Relaxed structures: Mo3MnAl2C2

Films of Mo3MnAl2C2 with (11-20) faces were cut to different thicknesses. Each has the bulk's composition, and bare surfaces. The in-plane lattice was held at the bulk's, and all atoms relaxed.

Mo3MnAl2C2 (P3m1), spin-polarized, relaxed in PBEsol:
{"group": "P3m1", "cell": {"a": 2.966, "c": 13.092}, "sites": [["Al", "1a", 0, 0, 0.6803], ["Al", "1b", "1/3", "2/3", 0.1646], ["C", "1c", "2/3", "1/3", 0.4224], ["C", "1c", "2/3", "1/3", 0.9051], ["Mn", "1b", "1/3", "2/3", 0.8353], ["Mo", "1a", 0, 0, 0.3297], ["Mo", "1a", 0, 0, 0.9998], ["Mo", "1b", "1/3", "2/3", 0.5151]]}

The (11-20) surface of Mo3MnAl2C2 (P3m1), 4.4 Å film, spin-polarized, relaxed in PBEsol:
24
Lattice="13.0908 0 0 0 5.1382 0 0 0 15.9663" pbc="T T F"
C 7.559 4.29 6.349
C 1.171 4.273 6.476
Al 10.91 0.928 6.582
Al 4.212 2.44 6.639
Mo 13.059 2.717 6.602
Mo 8.793 2.759 6.58
Mn 2.164 0.725 6.66
Mo 6.388 0.744 6.74
Mo 13.08 0.01 7.983
C 1.105 1.756 7.983
C 7.725 1.785 7.983
Mn 2.143 3.407 7.983
Mo 6.432 3.429 7.983
Al 10.94 3.505 7.983
Al 4.19 4.919 7.983
Mo 8.767 5.093 7.983
Mo 6.388 0.744 9.227
Mn 2.164 0.725 9.307
Al 4.212 2.44 9.327
Al 10.91 0.928 9.385
Mo 13.059 2.717 9.365
Mo 8.793 2.759 9.386
C 1.171 4.273 9.49
C 7.559 4.29 9.618

The (11-20) surface of Mo3MnAl2C2 (P3m1), 4.4 Å film, spin-polarized, relaxed in r2SCAN (doubtful):
24
Lattice="13.24 0 0 0 5.1679 0 0 0 15.9663" pbc="T T F"
C 7.657 4.32 6.312
C 1.104 4.261 6.479
Mn 2.234 0.743 6.578
Al 11.004 0.957 6.608
Al 4.356 2.423 6.63
Mo 8.88 2.784 6.569
Mo 13.12 2.766 6.618
Mo 6.494 0.742 6.717
Mo 13.223 0.021 7.983
C 1.061 1.764 7.983
C 7.821 1.804 7.983
Mn 2.233 3.341 7.983
Mo 6.526 3.45 7.983
Al 11.01 3.576 7.983
Al 4.324 4.945 7.983
Mo 8.855 5.121 7.983
Mo 6.494 0.742 9.249
Al 4.356 2.423 9.336
Mo 13.12 2.766 9.348
Mn 2.234 0.743 9.388
Al 11.004 0.957 9.358
Mo 8.88 2.784 9.397
C 1.104 4.261 9.488
C 7.657 4.32 9.654

The (11-20) surface of Mo3MnAl2C2 (P3m1), 5.9 Å film, spin-polarized, relaxed in PBEsol:
32
Lattice="13.0908 0 0 0 5.1382 0 0 0 17.4494" pbc="T T F"
C 7.569 4.283 6.344
C 1.207 4.268 6.521
Mo 6.388 0.722 6.608
Mo 8.749 2.702 6.61
Mn 2.236 0.691 6.691
Al 10.903 0.959 6.657
Al 4.217 2.459 6.73
Mo 13.054 2.716 6.67
C 1.199 1.736 7.927
C 7.566 1.712 7.925
Al 10.9 3.516 7.923
Al 4.243 5.013 7.949
Mo 13.074 0.044 7.968
Mn 2.15 3.424 8.011
Mo 6.396 3.442 7.953
Mo 8.745 5.13 7.958
Mn 2.15 0.855 9.438
Mo 6.396 0.873 9.496
Al 10.9 0.947 9.526
Al 4.243 2.444 9.5
Mo 8.745 2.561 9.491
Mo 13.074 2.613 9.481
C 1.199 4.305 9.522
C 7.566 4.281 9.525
Al 4.217 5.028 10.72
Mo 8.749 0.132 10.84
Mo 13.054 0.147 10.779
Mn 2.236 3.261 10.758
Mo 6.388 3.291 10.841
Al 10.903 3.528 10.792
C 1.207 1.699 10.928
C 7.569 1.714 11.106

The (11-20) surface of Mo3MnAl2C2 (P3m1), 5.9 Å film, spin-polarized, relaxed in r2SCAN (doubtful):
32
Lattice="13.24 0 0 0 5.1679 0 0 0 17.4494" pbc="T T F"
C 7.69 4.298 6.306
C 1.132 4.271 6.479
Mn 2.246 0.735 6.577
Mo 6.5 0.701 6.591
Mo 8.871 2.732 6.601
Mo 13.149 2.746 6.637
Al 11.005 0.966 6.66
Al 4.347 2.439 6.747
Mo 13.198 0.042 7.936
C 7.667 1.721 7.9
C 1.114 1.76 7.917
Mo 6.493 3.481 7.942
Al 11.017 3.543 7.937
Al 4.341 5.052 7.923
Mn 2.207 3.422 7.988
Mo 8.856 5.155 7.958
Mn 2.207 0.838 9.461
Mo 6.493 0.897 9.508
Al 11.017 0.959 9.512
Al 4.341 2.469 9.526
Mo 8.856 2.571 9.491
Mo 13.198 2.626 9.513
C 1.114 4.344 9.533
C 7.667 4.305 9.55
Al 4.347 5.023 10.702
Mo 8.871 0.148 10.849
Mo 13.149 0.162 10.812
Al 11.005 3.55 10.789
Mn 2.246 3.319 10.872
Mo 6.5 3.285 10.859
C 1.132 1.687 10.971
C 7.69 1.714 11.143

The (11-20) surface of Mo3MnAl2C2 (P3m1), 7.4 Å film, spin-polarized, relaxed in PBEsol:
40
Lattice="13.0908 0 0 0 5.1382 0 0 0 18.9326" pbc="T T F"
C 7.569 4.276 6.36
C 1.191 4.264 6.515
Mo 6.357 0.71 6.641
Al 10.917 0.92 6.63
Mo 8.795 2.713 6.631
Mo 13.035 2.716 6.644
Mn 2.228 0.696 6.694
Al 4.211 2.469 6.727
C 1.169 1.743 7.946
C 7.578 1.717 7.912
Mo 0.008 0.022 8
Mn 2.147 3.408 7.994
Mo 6.405 3.442 7.969
Al 10.92 3.523 7.96
Al 4.223 5.018 7.998
Mo 8.732 5.12 7.973
Mn 2.173 0.897 9.466
Mo 6.361 0.868 9.466
Al 10.911 0.872 9.466
Al 4.214 2.552 9.466
Mo 8.785 2.569 9.466
Mo 13.07 2.617 9.466
C 1.257 4.304 9.466
C 7.567 4.282 9.466
Mo 0.008 0.022 10.933
Mn 2.147 3.408 10.938
Al 4.223 5.018 10.934
C 1.169 1.743 10.987
C 7.578 1.717 11.021
Mo 6.405 3.442 10.964
Al 10.92 3.523 10.973
Mo 8.732 5.12 10.96
Mn 2.228 0.696 12.238
Al 4.211 2.469 12.205
Mo 6.357 0.71 12.292
Al 10.917 0.92 12.302
Mo 8.795 2.713 12.302
Mo 13.035 2.716 12.288
C 1.191 4.264 12.418
C 7.569 4.276 12.573

The (11-20) surface of Mo3MnAl2C2 (P3m1), 7.4 Å film, spin-polarized, relaxed in r2SCAN (doubtful):
40
Lattice="13.24 0 0 0 5.1679 0 0 0 18.9326" pbc="T T F"
C 7.68 4.302 6.34
C 1.148 4.258 6.467
Mn 2.24 0.74 6.582
Mo 6.459 0.706 6.63
Mo 8.904 2.74 6.621
Mo 13.151 2.744 6.605
Al 11.019 0.947 6.65
Al 4.327 2.449 6.723
C 7.683 1.73 7.898
C 1.09 1.771 7.912
Al 11.036 3.557 7.942
Mo 13.23 0.018 7.97
Mn 2.204 3.405 7.976
Mo 6.493 3.463 7.959
Al 4.324 5.044 7.969
Mo 8.837 5.144 7.968
Mn 2.212 0.895 9.466
Mo 6.446 0.877 9.466
Al 11.033 0.863 9.466
Al 4.32 2.575 9.466
Mo 8.91 2.574 9.466
Mo 13.16 2.643 9.466
C 1.187 4.314 9.466
C 7.666 4.301 9.466
Mo 13.23 0.018 10.963
C 7.683 1.73 11.034
C 1.09 1.771 11.021
Mn 2.204 3.405 10.956
Mo 6.493 3.463 10.973
Al 11.036 3.557 10.991
Al 4.324 5.044 10.964
Mo 8.837 5.144 10.965
Al 4.327 2.449 12.21
Mo 6.459 0.706 12.303
Al 11.019 0.947 12.282
Mo 8.904 2.74 12.311
Mo 13.151 2.744 12.328
Mn 2.24 0.74 12.35
C 1.148 4.258 12.465
C 7.68 4.302 12.592
